Relaxed structures: P-4m2 HgCdTe2(001) [zincblende (100)] on P-3m1 CaMg2Bi2(10-11)

6 cells of HgCdTe2(001) on 3 of CaMg2Bi2(10-11), with [100] along [2-1-1-3]; the film is strained by +1.2% and −4.5% in the plane and +2.4% along its normal. The learned potential PET-MAD placed the film on the substrate, for up to three pairs of terminations. DFT then relaxed up to 6 Å on each side of the interface, with the rest of the substrate held and the rest of the film rigid, and the same atoms of each slab alone.

The interface (42 Bi, 21 Ca, 24 Cd, 24 Hg, 42 Mg and 48 Te atoms), relaxed in r2SCAN+rVV10:
201
Lattice="2.367 8.6799 0 -14.2023 0 0 0 0 64" pbc="T T F"
Mg -9.474 2.019 7.163
Mg -4.74 2.019 7.163
Mg -0.006 2.019 7.163
Bi -11.841 3.544 7.467
Bi -7.107 3.544 7.467
Bi -2.373 3.544 7.467
Ca -9.472 5.809 8.026
Ca -4.738 5.809 8.026
Ca -0.004 5.809 8.026
Bi -11.84 8.034 8.102
Bi -7.106 8.034 8.102
Bi -2.372 8.034 8.102
Mg -11.84 0.822 8.975
Mg -7.106 0.822 8.975
Mg -2.372 0.822 8.975
Mg -11.834 3.849 10.392
Mg -7.1 3.849 10.392
Mg -2.366 3.849 10.392
Bi -9.47 5.39 11.207
Bi -4.736 5.39 11.207
Bi -0.001 5.39 11.207
Ca -11.835 7.703 11.45
Ca -7.101 7.703 11.45
Ca -2.367 7.703 11.45
Bi -11.835 1.271 11.859
Bi -7.101 1.271 11.859
Bi -2.367 1.271 11.859
Mg -9.468 2.792 12.594
Mg -4.734 2.792 12.594
Mg 0 2.792 12.594
Mg -9.468 5.819 14.073
Mg -4.734 5.819 14.073
Mg 0 5.819 14.073
Bi -11.835 7.34 14.809
Bi -7.101 7.34 14.809
Bi -2.367 7.34 14.809
Ca -11.835 0.934 15.14
Ca -7.101 0.934 15.14
Ca -2.367 0.934 15.14
Bi -9.468 3.208 15.472
Bi -4.734 3.208 15.472
Bi 0 3.208 15.472
Mg -11.835 4.729 16.208
Mg -7.101 4.729 16.208
Mg -2.367 4.729 16.208
Mg -11.835 7.755 17.687
Mg -7.101 7.755 17.687
Mg -2.367 7.755 17.687
Bi -11.835 0.596 18.422
Bi -7.101 0.596 18.422
Bi -2.367 0.596 18.422
Ca -9.468 2.87 18.754
Ca -4.734 2.87 18.754
Ca 0 2.87 18.754
Bi -11.835 5.144 19.086
Bi -7.101 5.144 19.086
Bi -2.367 5.144 19.086
Mg -9.468 6.665 19.822
Mg -4.734 6.665 19.822
Mg 0 6.665 19.822
Mg -11.835 1.012 21.3
Mg -7.101 1.012 21.3
Mg -2.367 1.012 21.3
Bi -9.468 2.533 22.036
Bi -4.734 2.533 22.036
Bi 0 2.533 22.036
Ca -11.835 4.807 22.368
Ca -7.101 4.807 22.368
Ca -2.367 4.807 22.368
Bi -9.468 7.081 22.7
Bi -4.734 7.081 22.7
Bi 0 7.081 22.7
Mg -11.835 8.602 23.435
Mg -7.101 8.602 23.435
Mg -2.367 8.602 23.435
Mg -9.468 2.949 24.914
Mg -4.734 2.949 24.914
Mg 0 2.949 24.914
Bi -11.835 4.469 25.65
Bi -7.101 4.469 25.65
Bi -2.367 4.469 25.65
Ca -9.504 6.731 25.929
Ca -4.735 6.747 25.978
Ca 0.036 6.742 25.992
Bi -9.498 0.293 26.319
Bi -4.697 0.308 26.306
Bi 0.05 0.333 26.327
Mg -7.087 1.778 27.009
Mg -2.322 1.846 27.007
Mg -11.817 1.903 27.108
Mg -11.825 4.915 28.493
Mg -2.219 4.975 28.536
Mg -7.078 4.737 28.563
Bi -4.768 6.31 29.327
Bi 0.099 6.523 29.254
Bi -9.446 6.38 29.416
Ca -9.53 0.016 29.615
Ca -2.24 8.584 29.609
Ca -14.135 0.073 29.688
Bi -6.978 2.035 29.871
Bi -2.218 2.349 29.859
Bi -11.797 2.35 29.994
Mg -9.258 3.532 30.594
Mg -4.698 3.649 30.64
Mg 0.138 4.044 30.706
Hg -10.673 5.678 31.945
Hg -5.029 7.586 31.949
Hg -2.069 1.936 32.91
Te -2.505 7.191 33.034
Te -7.446 8.519 32.953
Te -13.809 0.861 33.162
Te -8.339 4.201 33.188
Te 1.081 5.431 33.2
Te -4.487 3.027 33.43
Cd -9.078 1.964 34.676
Cd -7.858 6.438 34.832
Cd -4.888 0.549 34.924
Cd -13.303 3.178 34.873
Cd -3.392 5.218 34.901
Cd 1.843 7.59 34.982
Te -7.026 1.27 36.527
Te -11.143 2.633 36.521
Te -1.309 4.111 36.476
Te -5.703 5.635 36.495
Te -10.068 7.006 36.513
Te -0.288 8.507 36.535
Hg -11.836 0.517 38.209
Hg -1.974 1.964 38.209
Hg -6.313 3.411 38.209
Hg -10.653 4.857 38.209
Hg -0.79 6.304 38.209
Hg -5.13 7.751 38.209
Te 0.196 1.244 39.873
Te -4.143 2.691 39.873
Te -8.483 4.138 39.873
Te 1.38 5.584 39.873
Te -2.96 7.031 39.873
Te -7.299 8.478 39.873
Cd -4.736 0.521 41.569
Cd -9.075 1.968 41.569
Cd 0.788 3.415 41.569
Cd -3.552 4.862 41.569
Cd -7.892 6.308 41.569
Cd 1.971 7.755 41.569
Te -6.906 1.242 43.216
Te -11.246 2.689 43.216
Te -1.383 4.136 43.216
Te -5.723 5.582 43.216
Te -10.062 7.029 43.216
Te -0.2 8.476 43.216
Hg -11.836 0.517 44.924
Hg -1.974 1.964 44.924
Hg -6.313 3.411 44.924
Hg -10.653 4.857 44.924
Hg -0.79 6.304 44.924
Hg -5.13 7.751 44.924
Te 0.196 1.244 46.588
Te -4.143 2.691 46.588
Te -8.483 4.138 46.588
Te 1.38 5.584 46.588
Te -2.96 7.031 46.588
Te -7.299 8.478 46.588
Cd -4.736 0.521 48.284
Cd -9.075 1.968 48.284
Cd 0.788 3.415 48.284
Cd -3.552 4.862 48.284
Cd -7.892 6.308 48.284
Cd 1.971 7.755 48.284
Te -6.906 1.242 49.931
Te -11.246 2.689 49.931
Te -1.383 4.136 49.931
Te -5.723 5.582 49.931
Te -10.062 7.029 49.931
Te -0.2 8.476 49.931
Hg -11.836 0.517 51.639
Hg -1.974 1.964 51.639
Hg -6.313 3.411 51.639
Hg -10.653 4.857 51.639
Hg -0.79 6.304 51.639
Hg -5.13 7.751 51.639
Te 0.211 1.246 53.298
Te -4.161 2.682 53.302
Te -8.468 4.139 53.298
Te 1.362 5.575 53.302
Te -2.945 7.032 53.298
Te -7.318 8.469 53.302
Cd -4.737 0.515 55.014
Cd -9.072 1.963 54.979
Cd 0.786 3.409 55.014
Cd -3.549 4.856 54.979
Cd -7.893 6.302 55.014
Cd 1.974 7.75 54.979
Te -2.436 0.16 56.701
Te -7.029 0.892 56.71
Te -11.115 3.054 56.701
Te -1.506 3.786 56.71
Te -5.592 5.947 56.701
Te -10.185 6.679 56.71
Hg -11.828 0.525 56.831
Hg -6.304 3.418 56.831
Hg -0.781 6.312 56.831

The strained slab of P-4m2 HgCdTe2(001) [zincblende (100)] alone (24 Cd, 24 Hg and 48 Te atoms), relaxed in r2SCAN+rVV10:
96
Lattice="2.367 8.6799 0 -14.2023 0 0 0 0 38.4" pbc="T T F"
Hg -1.98 1.968 7.277
Hg -10.659 4.863 7.277
Hg -5.136 7.755 7.278
Te -13.678 1.166 7.404
Te -4.483 2.775 7.406
Te -8.155 4.059 7.405
Te 1.041 5.671 7.406
Te -2.632 6.95 7.405
Te -7.638 8.564 7.406
Cd -9.078 1.972 9.129
Cd -3.555 4.863 9.129
Cd 1.969 7.758 9.129
Cd -4.739 0.522 9.165
Cd 0.784 3.418 9.164
Cd -7.895 6.311 9.165
Te -6.923 1.233 10.81
Te -11.235 2.703 10.81
Te -1.399 4.126 10.811
Te -5.712 5.596 10.81
Te -10.079 7.019 10.81
Te -0.188 8.489 10.81
Hg -11.836 0.519 12.504
Hg -1.973 1.966 12.504
Hg -6.313 3.412 12.504
Hg -10.652 4.859 12.504
Hg -0.79 6.306 12.504
Hg -5.129 7.752 12.504
Te 0.197 1.246 14.169
Te -4.143 2.693 14.169
Te -8.482 4.139 14.169
Te 1.38 5.586 14.169
Te -2.959 7.033 14.169
Te -7.299 8.479 14.169
Cd -4.735 0.523 15.864
Cd -9.075 1.97 15.864
Cd 0.788 3.417 15.864
Cd -3.551 4.863 15.864
Cd -7.891 6.31 15.864
Cd 1.972 7.757 15.864
Te -6.906 1.244 17.511
Te -11.245 2.691 17.511
Te -1.383 4.138 17.511
Te -5.722 5.584 17.511
Te -10.062 7.031 17.511
Te -0.199 8.477 17.511
Hg -11.836 0.519 19.219
Hg -1.973 1.966 19.219
Hg -6.313 3.412 19.219
Hg -10.652 4.859 19.219
Hg -0.79 6.306 19.219
Hg -5.129 7.752 19.219
Te 0.197 1.246 20.884
Te -4.143 2.693 20.884
Te -8.482 4.139 20.884
Te 1.38 5.586 20.884
Te -2.959 7.033 20.884
Te -7.299 8.479 20.884
Cd -4.735 0.523 22.579
Cd -9.075 1.97 22.579
Cd 0.788 3.417 22.579
Cd -3.551 4.863 22.579
Cd -7.891 6.31 22.579
Cd 1.972 7.757 22.579
Te -6.906 1.244 24.226
Te -11.245 2.691 24.226
Te -1.383 4.138 24.226
Te -5.722 5.584 24.226
Te -10.062 7.031 24.226
Te -0.199 8.477 24.226
Hg -11.836 0.519 25.934
Hg -1.973 1.966 25.934
Hg -6.313 3.412 25.934
Hg -10.652 4.859 25.934
Hg -0.79 6.306 25.934
Hg -5.129 7.752 25.934
Te 0.212 1.247 27.594
Te -4.161 2.684 27.597
Te -8.467 4.141 27.594
Te 1.362 5.577 27.597
Te -2.944 7.034 27.594
Te -7.317 8.47 27.597
Cd -4.736 0.517 29.309
Cd -9.072 1.965 29.274
Cd 0.787 3.41 29.309
Cd -3.549 4.858 29.274
Cd -7.892 6.304 29.309
Cd 1.974 7.752 29.274
Te -2.435 0.162 30.996
Te -7.029 0.894 31.006
Te -11.114 3.055 30.996
Te -1.506 3.788 31.006
Te -5.591 5.949 30.996
Te -10.185 6.681 31.006
Hg -11.827 0.527 31.127
Hg -6.304 3.42 31.127
Hg -0.781 6.314 31.127
